Relaxed surfaces of ScIr2Ga7 (I4/mmm)

Miller indices refer to the conventional cell with roughly a = 4.2 Å, c = 19.6 Å. A slab's termination, or an adsorbate's site, needn't be the most stable one. Unless it was free, the lattice is the bulk crystal's, which may come from another functional.

A (2 1 11) slab (63 Ga, 18 Ir and 9 Sc atoms), relaxed in r2SCAN with the first 32 atoms held:
90
Lattice="9.2871 0 0 2.7861 14.2082 0 0 0 26.3562" pbc="T T F"
Ga 11.145 14.092 11.161
Ga 10.216 11.352 11.323
Ga 9.287 8.612 11.485
Ga 0.929 4.582 11.645
Ga 1.857 0.551 11.806
Ir 1.857 7.021 11.794
Sc 3.715 12.02 11.968
Ir 2.786 2.81 12.142
Ga 2.786 9.28 12.13
Ga 3.715 5.249 12.291
Ga 4.644 1.219 12.452
Ga 6.501 12.687 12.614
Ga 5.572 9.947 12.776
Ga 6.501 5.917 12.936
Ga 7.43 1.887 13.097
Ir 7.43 8.356 13.085
Sc 9.287 13.355 13.259
Ir 8.358 4.146 13.433
Ga 8.358 10.615 13.421
Ga 9.287 6.585 13.582
Ga 0.929 2.555 13.743
Ga 2.786 14.023 13.905
Ga 11.145 11.283 14.067
Ga 2.786 7.253 14.227
Ga 3.715 3.222 14.388
Ir 3.715 9.692 14.376
Sc 2.786 0.482 14.55
Ir 4.644 5.481 14.724
Ga 4.644 11.951 14.712
Ga 5.572 7.92 14.873
Ga 6.501 3.89 15.033
Ga 5.572 1.15 15.195
Ga 2.968 7.113 7.72
Ga 6.569 10.602 7.751
Ga 2.029 4.599 7.993
Ga 2.894 0.454 8.077
Ga 4.816 5.119 8.096
Ir 3.775 2.869 8.151
Sc 5.599 7.982 8.22
Ga 9.373 11.285 8.395
Ir 7.447 12.824 8.396
Ga 5.44 1.029 8.566
Ga 8.393 8.647 8.702
Ga 7.557 5.934 8.755
Ga 2.659 12.086 9.019
Ga 8.525 1.944 9.338
Ir 9.3 4.319 9.364
Ga 10.174 6.684 9.371
Sc 1.899 9.341 9.417
Ir 0.93 0.057 9.56
Ga 1.877 2.494 9.758
Ga 5.506 12.569 9.835
Ga 4.636 10.044 9.95
Ga 3.764 7.261 10.281
Ga 4.677 3.307 10.433
Ir 5.651 5.703 10.449
Ga 8.421 13.334 10.555
Ir 6.49 1.468 10.808
Ga 6.569 7.967 10.819
Sc 7.429 10.686 10.773
Ga 7.367 3.917 11.05
Ga 7.45 12.716 15.357
Ga 8.412 8.543 15.506
Ga 9.257 4.565 15.669
Ir 9.27 11.047 15.699
Sc 8.371 1.825 15.756
Ga 10.18 13.376 15.959
Ir 10.254 6.792 16.066
Ga 1.832 9.236 16.104
Ga 2.92 5.315 16.518
Ga 1.903 2.522 16.599
Ga 3.835 14.191 16.716
Ga 4.573 10.044 16.761
Ir 5.587 12.445 16.943
Sc 4.669 3.11 17.034
Ga 7.243 10.512 17.115
Ga 5.553 5.791 17.176
Ir 6.396 8.143 17.175
Ga 3.86 0.412 17.518
Ga 8.226 6.599 17.715
Ga 7.353 3.903 17.821
Ga 10.357 11.499 17.928
Ga 6.431 1.211 18.125
Ir 11.158 13.92 18.114
Sc 10.111 4.601 18.252
Ga 1.511 7.546 18.42
Ir 2.699 9.67 18.437
Ga 3.607 12.078 18.43
Ga 4.458 8.027 18.641
Ga 9.223 1.962 18.749

A (100) slab (35 Ga, 10 Ir and 5 Sc atoms), relaxed in r2SCAN:
50
Lattice="4.1533 0 0 0 19.7493 0 0 0 23.2067" pbc="T T F"
Ga 2.077 1.86 6.828
Ga 2.077 17.889 6.828
Ga 2.077 8.115 7.418
Ga 0 9.875 7.447
Ga 2.077 11.634 7.418
Sc 0 0 7.532
Ir 0 2.982 7.464
Ir 0 16.767 7.464
Ga 2.077 4.469 7.802
Ga 2.077 15.28 7.802
Ir 2.077 6.491 9.362
Ga 0 7.864 9.435
Ga 0 11.885 9.435
Ir 2.077 13.258 9.362
Ga 2.077 0 9.55
Ga 0 4.934 9.457
Ga 0 14.816 9.457
Ga 0 2.004 9.608
Ga 0 17.745 9.608
Sc 2.077 9.875 9.811
Sc 0 0 11.603
Ga 2.077 2.043 11.603
Ir 0 3.472 11.603
Ga 2.077 4.99 11.603
Ga 2.077 7.683 11.603
Ga 0 9.875 11.603
Ga 2.077 12.066 11.603
Ga 2.077 14.759 11.603
Ir 0 16.277 11.603
Ga 2.077 17.707 11.603
Sc 2.077 9.875 13.396
Ga 0 2.004 13.598
Ga 0 17.745 13.598
Ga 2.077 0 13.657
Ga 0 4.934 13.75
Ga 0 14.816 13.75
Ir 2.077 6.491 13.845
Ga 0 7.864 13.771
Ga 0 11.885 13.771
Ir 2.077 13.258 13.845
Ga 2.077 4.469 15.405
Ga 2.077 15.28 15.405
Sc 0 0 15.674
Ir 0 2.982 15.743
Ir 0 16.767 15.743
Ga 2.077 8.115 15.788
Ga 0 9.875 15.76
Ga 2.077 11.634 15.788
Ga 2.077 1.86 16.378
Ga 2.077 17.889 16.378

A (114) slab (70 Ga, 20 Ir and 10 Sc atoms), relaxed in r2SCAN:
100
Lattice="11.8589 0 0 -2.9092 11.3815 0 0 0 27.5203" pbc="T T F"
Ga 2.015 10.782 7.645
Ga 4.177 2.728 7.696
Ir 2.921 0.686 8.053
Ir 1.481 6.541 8.162
Ga -1.576 10.193 8.316
Ga 0.642 1.529 8.404
Ga -0.76 7.396 8.399
Ga -0.047 4.725 8.492
Ga 7.563 11.002 8.629
Ga 7.798 0.526 8.744
Ga 9.045 5.359 8.656
Ga 6.278 6.232 8.729
Ga 5.584 8.933 8.725
Ga 7.117 3.261 8.754
Sc 9.804 2.507 8.875
Sc 8.326 8.178 8.871
Ir 4.928 4.275 9.38
Ir 3.451 9.976 9.392
Ga 2.454 5.046 9.912
Ga 1.646 8.155 10.001
Ga 3.014 2.293 10.074
Ga 0.843 10.824 10.107
Ir 0.625 3.173 10.316
Ir -0.83 8.914 10.438
Ga 11.032 1.279 11.039
Ga 10.319 4.167 11.048
Ga 9.627 6.951 11.024
Ga 8.832 9.901 11.015
Ga 6.236 0.087 11.35
Ga 8.265 2.108 11.273
Sc 7.55 4.95 11.313
Ga 6.813 7.805 11.27
Sc 6.067 10.656 11.327
Ga 5.512 2.926 11.352
Ga 4.797 5.775 11.364
Ga 4.085 8.598 11.368
Ir 4.041 1.052 12.045
Ir 2.591 6.71 11.968
Ga 0.894 4.77 12.405
Ga 0.168 7.586 12.449
Ga 1.579 1.926 12.47
Ga -0.604 10.497 12.507
Ir 10.367 5.658 13.006
Ir 8.873 11.38 13.001
Ga 8.115 6.587 13.546
Ga 9.545 0.912 13.615
Ga 8.823 3.788 13.605
Ga 7.361 9.482 13.559
Sc 6.747 1.726 13.731
Ga 6.04 4.575 13.76
Sc 5.334 7.424 13.789
Ga 4.586 10.266 13.76
Ga 3.258 5.362 13.916
Ga 2.536 8.238 13.905
Ga 3.966 2.563 13.974
Ga 1.81 11.05 13.962
Ir 1.714 3.493 14.514
Ir 0.299 9.152 14.519
Ga -2.083 10.035 15.014
Ga 0.054 1.564 15.071
Ga -0.672 4.381 15.115
Ga -1.357 7.225 15.05
Ir 8.04 8.099 15.476
Ir 9.49 2.441 15.553
Ga 7.996 0.552 16.152
Ga 7.284 3.376 16.156
Sc 4.531 4.201 16.207
Ga 6.569 6.224 16.169
Ga 3.816 7.042 16.247
Ga 5.845 9.064 16.17
Sc 3.105 9.876 16.193
Ga 5.268 1.346 16.251
Ga 2.454 2.2 16.497
Ga 1.762 4.983 16.473
Ga 1.049 7.872 16.481
Ga 0.339 10.631 16.505
Ir 1.052 0.237 17.082
Ir -0.403 5.978 17.204
Ga 9.067 6.857 17.446
Ga 8.329 9.708 17.413
Ga 10.434 0.996 17.519
Ga 9.626 4.104 17.608
Ir 7.152 4.876 18.141
Ir 5.721 10.556 18.129
Sc 3.755 0.972 18.649
Sc 2.277 6.644 18.646
Ga 6.497 0.217 18.796
Ga 5.803 2.919 18.791
Ga 4.964 5.89 18.766
Ga 4.283 8.624 18.776
Ga 3.036 3.791 18.864
Ga 1.609 9.53 18.892
Ga 0.269 4.425 19.029
Ga 0.982 1.754 19.121
Ga -0.42 7.622 19.117
Ga -1.111 10.339 19.205
Ir 10.6 2.61 19.359
Ir 9.16 8.464 19.468
Ga 7.904 6.423 19.825
Ga 7.157 9.75 19.876

A (307) slab (63 Ga, 18 Ir and 9 Sc atoms), relaxed in r2SCAN with the first 36 atoms held:
90
Lattice="4.1533 0 0 -2.0767 32.9984 0 0 0 27.2867" pbc="T T F"
Ga 2.077 16.815 11.489
Ga 2.077 3.392 11.842
Ga 0 7.934 11.758
Ga 2.077 22.162 11.8
Ir 0 12.893 11.878
Sc 2.077 27.509 12.111
Ir 2.077 9.127 12.343
Ga 0 18.629 12.379
Ga 2.077 32.857 12.421
Ga 2.077 14.086 12.463
Ga 0 5.206 12.732
Ga 0 10.553 13.043
Ga 0 29.323 13.001
Ir 2.077 1.284 13.121
Ga 2.077 24.781 13.085
Sc 0 15.9 13.354
Ga 2.077 7.02 13.622
Ir 2.077 30.516 13.586
Ga 0 2.477 13.706
Ga 0 21.247 13.664
Ga 0 26.595 13.975
Ga 2.077 17.714 14.244
Ga 0 13.171 14.328
Ga 0 31.942 14.286
Ir 2.077 22.673 14.364
Sc 2.077 4.291 14.597
Ir 0 18.907 14.829
Ga 2.077 9.638 14.907
Ga 0 23.866 14.949
Ga 2.077 28.409 14.865
Ga 2.077 14.985 15.218
Ga 0 6.105 15.487
Ga 2.077 20.333 15.529
Ga 2.077 1.562 15.571
Ir 0 11.064 15.607
Sc 2.077 25.68 15.839
Ga 2.077 5.44 8.022
Ga 2.077 13.565 7.987
Ir 0 15.002 8.291
Ga 0 9.874 8.384
Ga 2.077 16.34 8.381
Ir 2.077 11.119 8.845
Ga 0 7.117 8.899
Ga 0 1.867 9.056
Ga 2.077 26.655 9.211
Ga 0 12.563 9.329
Ir 2.077 3.289 9.413
Ga 0 31.182 9.54
Sc 0 17.785 9.723
Ga 2.077 8.756 9.777
Ga 0 4.541 9.886
Ir 2.077 32.449 9.974
Ga 2.077 19.804 10.125
Ga 0 28.471 10.178
Ga 0 23.134 10.262
Ga 2.077 0.888 10.532
Ga 0 15.065 10.66
Ir 2.077 24.575 10.655
Sc 2.077 6.151 11.003
Ga 2.077 30.137 11.009
Ir 0 20.727 11.079
Ga 0 25.823 11.14
Ga 2.077 11.455 11.327
Ir 2.077 7.253 16.072
Ga 0 16.813 16.128
Ga 2.077 31.013 16.153
Ga 2.077 12.247 16.254
Ga 0 3.381 16.508
Ga 0 8.696 16.501
Ga 2.077 22.885 16.794
Ir 0 32.446 16.828
Sc 0 14.119 16.896
Ga 0 27.31 16.91
Ir 2.077 28.57 17.3
Ga 0 19.353 17.422
Ga 2.077 5.175 17.477
Ga 0 30.034 17.62
Ga 0 0.416 17.77
Ga 0 24.672 17.754
Sc 2.077 2.351 18.11
Ga 2.077 15.669 18.094
Ir 2.077 20.78 18.085
Ga 0 11.439 18.182
Ir 0 16.921 18.554
Ga 2.077 26.485 18.761
Ga 2.077 12.992 18.931
Ga 2.077 18.374 18.92
Ga 0 21.728 19.064
Sc 2.077 23.647 19.359
Ga 0 14.656 19.823

A (115) slab (63 Ga, 18 Ir and 9 Sc atoms), relaxed in r2SCAN:
90
Lattice="5.8737 0 0 2.9368 24.6102 0 0 0 25.5055" pbc="T T F"
Ga 1.429 3.815 7.83
Ga 4.421 3.811 7.784
Ga 1.487 8.528 7.833
Ga 4.401 12.405 7.8
Ga 2.923 6.218 7.945
Ga 4.323 8.727 8.051
Ir 2.793 10.618 8.081
Sc 5.838 6.202 8.165
Ir 2.939 1.985 8.492
Ga 7.156 24.401 8.695
Ga 4.606 24.366 8.758
Ga 4.371 15.319 8.946
Ga 7.405 15.272 8.971
Ir 5.91 22.206 9.023
Ga 5.912 17.658 9.051
Ga 7.261 20.135 9.084
Ga 4.504 20.171 9.081
Sc 2.961 17.682 9.289
Ir 5.854 13.412 9.443
Ga 7.17 11.232 9.921
Ir 6.01 8.95 9.964
Ga 4.359 10.882 10.03
Ga 1.413 2.077 10.365
Ga 4.439 2.073 10.388
Ga 5.892 4.49 10.442
Ga 1.545 6.968 10.399
Sc 2.977 4.528 10.545
Ga 4.486 7.058 10.495
Ir 5.856 0.001 10.558
Ga 4.386 22.437 10.997
Ga 7.364 22.424 11.035
Ir 2.948 20.303 11.089
Ga 4.395 13.384 11.413
Ga 7.33 13.428 11.455
Ga 4.455 18.37 11.54
Ga 2.944 15.893 11.575
Ga 7.365 18.336 11.555
Sc 5.867 15.86 11.713
Ir 2.905 11.445 11.99
Ga 1.472 9.284 12.21
Ga 4.414 9.27 12.249
Ir 2.951 7.111 12.422
Ga 1.42 0.14 12.602
Ga 4.439 0.146 12.629
Ga 2.937 2.667 12.753
Sc 5.874 2.667 12.753
Ga 1.435 5.189 12.877
Ga 4.453 5.195 12.904
Ir 5.86 22.833 13.084
Ga 4.396 20.675 13.257
Ga 7.339 20.661 13.296
Ir 5.906 18.499 13.516
Sc 2.944 14.084 13.792
Ga 5.867 14.052 13.93
Ga 1.446 11.609 13.95
Ga 4.355 11.575 13.965
Ga 7.354 16.517 14.05
Ga 4.416 16.56 14.093
Ir 5.862 9.642 14.416
Ga 1.446 7.52 14.471
Ga 4.424 7.508 14.509
Ir 5.892 5.333 14.948
Sc 2.896 0.807 14.961
Ga 4.325 22.887 15.011
Ga 5.855 0.844 15.063
Ga 1.435 3.262 15.118
Ga 4.46 3.257 15.14
Ga 7.265 22.977 15.106
Ga 4.451 19.062 15.475
Ir 2.801 20.995 15.541
Ga 7.514 18.713 15.584
Ir 2.956 16.533 16.063
Sc 5.849 12.263 16.216
Ga 1.549 9.81 16.421
Ga 4.307 9.774 16.425
Ir 2.901 7.739 16.482
Ga 2.899 12.286 16.454
Ga 7.28 14.673 16.534
Ga 4.44 14.626 16.559
Ga 4.205 5.579 16.747
Ga 1.655 5.544 16.81
Ir 2.935 3.35 17.014
Sc 2.973 23.743 17.341
Ir 6.018 19.327 17.425
Ga 4.488 21.218 17.455
Ga 5.888 23.726 17.56
Ga 1.453 1.523 17.721
Ga 4.444 1.519 17.675
Ga 4.41 17.54 17.706
Ga 7.324 21.417 17.672

A (001) slab (14 Ga, 4 Ir and 2 Sc atoms), relaxed in r2SCAN with the first 10 atoms held:
20
Lattice="4.1533 0 0 0 4.1533 0 0 0 32.6286" pbc="T T F"
Ga 2.077 0 12.387
Ga 0 2.077 12.387
Ir 2.077 2.077 13.976
Ga 2.077 0 15.304
Ga 0 2.077 15.304
Ga 0 0 17.325
Sc 2.077 2.077 17.325
Ga 2.077 0 19.345
Ga 0 2.077 19.345
Ir 2.077 2.077 20.674
Sc 0 0 7.544
Ga 2.077 2.077 7.544
Ga 2.077 0 9.468
Ga 0 2.077 9.468
Ir 0 0 10.81
Ga 2.077 0 22.215
Ga 0 2.077 22.215
Ir 0 0 23.888
Ga 2.077 0 25.137
Ga 0 2.077 25.137

A (118) slab (42 Ga, 12 Ir and 6 Sc atoms), relaxed in r2SCAN:
60
Lattice="5.8737 0 0 2.9368 15.3463 0 0 0 26.2383" pbc="T T F"
Ga 4.6 15.317 7.5
Ga 4.384 11.418 7.593
Ga 7.34 15.191 7.627
Ir 3.141 13.485 8.004
Ga 5.95 2.179 8.228
Ga 7.35 11.905 8.42
Sc 3.025 2.11 8.502
Ga 1.498 4.473 8.859
Ga 4.453 4.486 8.857
Ir 5.904 6.379 9.339
Ga 4.459 8.389 9.533
Ga 7.184 8.492 9.487
Ir 5.741 10.545 9.481
Ga 4.583 12.765 9.866
Sc 2.963 14.986 10.273
Ga 5.936 15.084 10.319
Ga 1.482 2.085 10.836
Ga 4.492 2.139 10.852
Ir 2.962 4.082 10.936
Ga 1.495 6.143 11.344
Ga 4.363 6.169 11.309
Ir 2.861 8.406 11.442
Ga 7.338 10.48 11.438
Ga 4.427 10.382 11.577
Ga 2.965 12.758 12.23
Sc 5.92 12.753 12.278
Ir 5.903 1.782 12.824
Ga 7.383 15.122 12.772
Ga 4.487 15.189 12.815
Ga 1.488 3.925 13.104
Ga 4.386 3.896 13.134
Ir 5.845 6.039 13.414
Ga 4.323 7.978 13.423
Ga 7.301 8.045 13.466
Sc 2.89 10.414 13.961
Ga 5.846 10.41 14.008
Ga 4.383 12.786 14.662
Ga 7.347 12.688 14.8
Ir 5.95 14.761 14.797
Ga 1.511 1.652 14.93
Ga 4.378 1.678 14.895
Ir 2.912 3.739 15.302
Ga 1.382 5.682 15.387
Ga 4.392 5.736 15.402
Ga 2.875 8.084 15.919
Sc 5.848 8.181 15.965
Ga 4.228 10.402 16.372
Ga 4.351 14.778 16.705
Ir 3.069 12.622 16.758
Ga 7.5 14.676 16.751
Ir 5.844 1.442 16.9
Ga 1.42 3.335 17.382
Ga 4.376 3.348 17.379
Sc 2.849 5.711 17.737
Ga 7.334 11.262 17.819
Ga 5.798 5.642 18.011
Ir 5.669 9.682 18.234
Ga 7.344 7.977 18.611
Ga 4.427 11.75 18.646
Ga 4.21 7.85 18.739

A (318) slab (63 Ga, 18 Ir and 9 Sc atoms), relaxed in r2SCAN:
90
Lattice="11.8589 0 0 -4.3638 12.3878 0 0 0 25.3356" pbc="T T F"
Ga 4.154 4.857 7.632
Ga 1.739 11.314 7.584
Ir 1.206 8.938 7.823
Ga 0.054 6.53 7.954
Ga 5.36 7.451 7.977
Ga 2.799 7.11 8.06
Sc 7.693 1.26 8.268
Ga 8.919 4.089 8.473
Ga 4.742 0.943 8.691
Ir 1.81 4.912 8.717
Ir 9.488 6.573 8.757
Ga -1.088 8.764 8.841
Ga 0.844 2.521 8.943
Ga 6.022 3.483 8.996
Sc 3.735 9.751 8.991
Ga 7.927 8.603 9.123
Ga 7.093 5.941 9.212
Ga 5.62 12.183 9.259
Ir 10.261 2.263 9.57
Ga -0.686 4.714 9.782
Ga 3.367 3.298 9.87
Ir 2.588 0.978 9.962
Ga -2.685 11.046 10.043
Ga 1.16 9.497 10.119
Ga 2.439 12.013 10.363
Sc 4.53 5.741 10.508
Ga 5.577 8.297 10.564
Ir 6.806 10.448 10.558
Ga 8.13 2.162 10.773
Ga 0.1 0.759 10.984
Ga 1.791 5.531 11.046
Ga -2.007 6.994 11.169
Ga -0.283 11.817 11.223
Ir -1.043 9.462 11.298
Ga 3.075 8.046 11.483
Sc 5.327 1.961 11.609
Ga 4.522 10.66 11.644
Ir 7.357 6.971 11.704
Ga 6.735 4.545 11.79
Ga 10.538 2.973 12.09
Ir -0.366 5.355 12.247
Ga 2.468 1.592 12.306
Ga 8.427 9.259 12.306
Ga 0.355 7.759 12.369
Ga 3.859 4.144 12.668
Sc 1.677 10.338 12.668
Ga 7.362 0.529 12.967
Ga 5.249 6.696 13.03
Ga 6.785 11.418 13.03
Ir 8.083 2.933 13.089
Ga 9.038 5.315 13.246
Ga 0.983 3.744 13.546
Ir 0.36 1.317 13.631
Sc 2.391 6.327 13.727
Ga -1.168 10.017 13.691
Ga 4.642 0.243 13.852
Ir 4.396 11.214 14.037
Ga 3.637 8.86 14.112
Ga 9.724 1.294 14.167
Ga 5.926 2.757 14.29
Ga 7.617 7.529 14.351
Ga -0.413 6.126 14.563
Sc 3.187 2.547 14.828
Ir -3.452 10.228 14.778
Ga -2.224 12.379 14.772
Ga 0.914 8.664 14.973
Ga 2.194 11.18 15.216
Ga 6.039 9.631 15.293
Ir 5.129 7.31 15.373
Ga 4.35 4.99 15.466
Ga 8.403 3.575 15.554
Ir 9.315 6.026 15.766
Ga 0.624 2.347 16.123
Ga -2.267 8.494 16.076
Ga 7.285 12.073 16.213
Ga 1.695 4.805 16.34
Sc -0.382 10.925 16.345
Ga 6.873 5.768 16.393
Ga 4.441 11.912 16.494
Ir 10.088 1.716 16.578
Ir 5.907 3.376 16.619
Ga 2.975 7.346 16.644
Ga -1.202 4.2 16.862
Sc 0.024 7.028 17.068
Ga 4.918 1.179 17.275
Ga 2.357 0.838 17.358
Ga 7.663 1.758 17.382
Ir 2.147 11.738 17.513
Ga 3.563 3.432 17.704
Ga 1.614 9.362 17.752

A (115) slab (63 Ga, 18 Ir and 9 Sc atoms), relaxed in r2SCAN with the first 33 atoms held:
90
Lattice="5.8737 0 0 2.9368 24.6102 0 0 0 25.2747" pbc="T T F"
Ir 5.874 16.666 10.754
Ga 4.405 14.515 10.985
Ga 7.342 14.515 10.985
Ir 5.874 12.364 11.216
Ga 1.468 5.427 11.547
Ga 4.405 5.427 11.547
Sc 2.937 7.924 11.574
Ga 5.874 7.924 11.574
Ga 1.468 10.422 11.602
Ga 4.405 10.422 11.602
Ir 5.874 3.484 11.933
Ga 1.468 1.334 12.164
Ga 4.405 1.334 12.164
Ir 2.937 23.793 12.394
Ga 4.405 16.855 12.725
Ga 7.342 16.855 12.725
Ga 2.937 19.353 12.753
Sc 5.874 19.353 12.753
Ga 4.405 21.851 12.78
Ga 7.342 21.851 12.78
Ir 2.937 14.913 13.111
Ga 4.405 12.763 13.342
Ga 7.342 12.763 13.342
Ir 2.937 10.612 13.573
Ga 1.468 3.674 13.904
Ga 4.405 3.674 13.904
Ga 2.937 6.172 13.931
Sc 5.874 6.172 13.931
Ga 1.468 8.67 13.958
Ga 4.405 8.67 13.958
Ir 2.937 1.732 14.29
Ga 4.405 24.191 14.52
Ga 7.342 24.191 14.52
Ga 4.462 20.499 7.773
Ga 7.284 20.498 7.771
Ga 1.426 0.772 7.906
Ga 4.447 0.772 7.906
Ir 5.873 2.805 7.883
Ga 1.402 4.753 7.88
Ga 4.47 4.752 7.88
Ga 2.936 22.93 7.896
Sc 5.873 22.926 8.126
Ir 2.936 18.709 8.524
Ga 4.244 16.522 8.815
Ga 7.503 16.522 8.814
Ga 1.363 7.522 8.981
Ga 4.51 7.522 8.981
Ir 2.936 14.348 8.986
Ga 2.936 9.878 9.108
Ga 1.516 12.329 9.132
Ga 4.357 12.329 9.131
Sc 5.873 9.875 9.329
Ir 2.937 5.672 9.507
Ga 1.489 3.005 9.94
Ga 4.384 3.006 9.94
Ir 2.936 0.937 10.001
Ga 4.47 18.731 10.402
Ga 7.276 18.731 10.402
Ga 5.873 21.161 10.401
Ga 4.365 23.631 10.386
Ga 7.382 23.632 10.386
Sc 2.936 21.122 10.454
Ir 5.874 22.04 14.83
Ga 4.371 15.072 15.106
Ga 7.377 15.072 15.106
Ga 5.874 17.545 15.109
Sc 2.938 17.563 15.055
Ga 4.462 19.977 15.122
Ga 7.286 19.978 15.121
Ir 5.874 13.132 15.468
Ga 1.395 10.923 15.671
Ga 4.479 10.922 15.672
Ir 5.874 8.707 15.89
Sc 2.937 4.393 16.183
Ga 1.406 1.869 16.351
Ga 4.467 1.869 16.352
Ga 5.874 4.351 16.402
Ga 1.525 6.859 16.523
Ga 4.349 6.859 16.523
Ir 2.938 24.426 16.503
Ga 4.225 22.219 16.72
Ga 7.523 22.219 16.719
Ir 2.937 20.005 17.006
Sc 5.874 15.731 17.361
Ga 4.336 13.254 17.48
Ga 7.411 13.255 17.482
Ir 2.937 11.299 17.559
Ga 2.938 15.783 17.598
Ga 4.468 18.203 17.733
Ga 7.28 18.203 17.733
